Relaxed surfaces of CoSSe (P213)

Miller indices refer to the conventional cell with roughly a = 5.7 Å. A slab's termination, or an adsorbate's site, needn't be the most stable one. Unless it was free, the lattice is the bulk crystal's, which may come from another functional.

A (100) slab with CO2H added as an adsorbate (CCo16HO2S16Se16, net moment 15 μB), relaxed in r2SCAN with the first 24 atoms held:
52
Lattice="5.7087 5.7087 0 -5.7087 5.7087 0 0 0 23.9168" pbc="T T F"
Se 0.701 4.987 5.644
Se 0.701 10.696 5.644
S -3.538 7.828 5.749
S 2.17 7.828 5.749
Co -2.858 5.796 6.424
Co 2.851 5.796 6.424
Co 0.114 2.825 6.498
Co 0.114 8.534 6.498
S -0.649 0.661 6.886
Se -2.174 3.533 6.906
S -0.649 6.37 6.886
Se -2.174 9.241 6.906
S 0.655 3.522 8.645
Se -3.528 6.388 8.634
Se 2.181 6.388 8.634
S 0.655 9.23 8.645
Co -0.051 5.666 9.211
Co 5.658 5.666 9.211
Co -2.899 2.921 9.302
Co 2.809 2.921 9.302
Se -0.67 2.192 9.921
S -2.201 5.06 9.904
S 3.508 5.06 9.904
Se -0.67 7.901 9.921
S 2.201 2.201 11.533
Se -5.041 5.045 11.485
Se 0.671 5.045 11.494
S 2.202 7.919 11.494
Co -2.81 5.776 12.112
Co 2.897 5.773 12.117
Co 0.056 2.809 12.202
Co 0.049 8.52 12.209
S -0.654 0.666 12.752
Se -2.18 3.533 12.763
Se 3.51 3.516 12.832
S -0.655 6.374 12.77
S 0.645 3.507 14.524
Se -3.531 6.381 14.515
Se 2.17 6.385 14.489
S 0.648 9.216 14.479
Co -0.116 5.679 14.925
Co 5.595 5.672 14.881
Co -2.854 2.935 14.956
Co 2.819 2.944 15.132
S 3.576 5.011 15.649
Se -0.729 2.119 15.73
S -2.18 4.956 15.654
Se -0.671 7.868 15.778
C 2.345 2.679 16.966
O 1.579 3.674 17.493
O -3.023 7.452 17.65
H 1.407 3.424 18.416

A (100) slab with CO2H added as an adsorbate (CCo16HO2S16Se16, net moment 15 μB), relaxed in r2SCAN with the first 24 atoms held:
52
Lattice="5.7087 5.7087 0 -5.7087 5.7087 0 0 0 23.9168" pbc="T T F"
Se 0.701 4.987 5.644
Se 0.701 10.696 5.644
S -3.538 7.828 5.749
S 2.17 7.828 5.749
Co -2.858 5.796 6.424
Co 2.851 5.796 6.424
Co 0.114 2.825 6.498
Co 0.114 8.534 6.498
S -0.649 0.661 6.886
Se -2.174 3.533 6.906
S -0.649 6.37 6.886
Se -2.174 9.241 6.906
S 0.655 3.522 8.645
Se -3.528 6.388 8.634
Se 2.181 6.388 8.634
S 0.655 9.23 8.645
Co -0.051 5.666 9.211
Co 5.658 5.666 9.211
Co -2.899 2.921 9.302
Co 2.809 2.921 9.302
Se -0.67 2.192 9.921
S -2.201 5.06 9.904
S 3.508 5.06 9.904
Se -0.67 7.901 9.921
Se 0.666 5.051 11.497
S -3.507 7.896 11.534
S 2.199 7.926 11.482
Se 0.666 10.743 11.48
Co -2.808 5.768 12.11
Co 2.899 5.773 12.109
Co 0.052 2.806 12.188
Co 0.044 8.506 12.219
S -0.65 0.659 12.732
Se -2.19 3.534 12.753
S -0.651 6.362 12.797
Se -2.199 9.208 12.857
S 0.619 3.478 14.377
Se -3.52 6.365 14.498
Se 2.192 6.395 14.456
S 0.644 9.2 14.501
Co 5.611 5.665 14.854
Co -2.851 2.932 14.951
Co 2.785 2.979 15.045
Co -0.046 5.609 14.999
S 3.606 5.027 15.582
Se -0.705 2.114 15.673
S -2.181 4.952 15.676
Se -0.682 7.858 15.799
O 2.169 2.9 16.879
O 0.844 4.763 16.969
C 1.424 3.777 17.447
H 1.306 3.58 18.527

A (100) slab with CO2H added as an adsorbate (CCo16HO2S16Se16, net moment 15 μB), relaxed in r2SCAN with the first 24 atoms held:
52
Lattice="5.7087 5.7087 0 -5.7087 5.7087 0 0 0 23.9168" pbc="T T F"
Se 0.701 4.987 5.644
Se 0.701 10.696 5.644
S -3.538 7.828 5.749
S 2.17 7.828 5.749
Co -2.858 5.796 6.424
Co 2.851 5.796 6.424
Co 0.114 2.825 6.498
Co 0.114 8.534 6.498
S -0.649 0.661 6.886
Se -2.174 3.533 6.906
S -0.649 6.37 6.886
Se -2.174 9.241 6.906
S 0.655 3.522 8.645
Se -3.528 6.388 8.634
Se 2.181 6.388 8.634
S 0.655 9.23 8.645
Co -0.051 5.666 9.211
Co 5.658 5.666 9.211
Co -2.899 2.921 9.302
Co 2.809 2.921 9.302
Se -0.67 2.192 9.921
S -2.201 5.06 9.904
S 3.508 5.06 9.904
Se -0.67 7.901 9.921
Se 0.671 5.042 11.487
S -3.512 7.902 11.544
S 2.199 7.924 11.477
Se 0.658 10.75 11.475
Co -2.814 5.767 12.104
Co 2.893 5.769 12.116
Co 0.049 2.809 12.192
Co 0.047 8.518 12.205
S -0.661 0.666 12.743
Se -2.181 3.527 12.743
S -0.655 6.371 12.766
Se -2.198 9.207 12.87
S 0.655 9.202 14.429
S 0.623 3.503 14.464
Se -3.524 6.356 14.471
Se 2.171 6.379 14.489
Co -2.843 2.924 14.923
Co -0.122 5.669 14.92
Co 5.602 5.671 14.859
Co 2.843 2.917 15.071
S -2.179 4.924 15.617
S 3.585 4.998 15.635
Se -0.709 2.125 15.716
Se -0.666 7.866 15.826
O 2.145 2.731 16.852
O -2 7.086 17.75
C -3.041 7.743 17.789
H -3.63 7.762 18.721
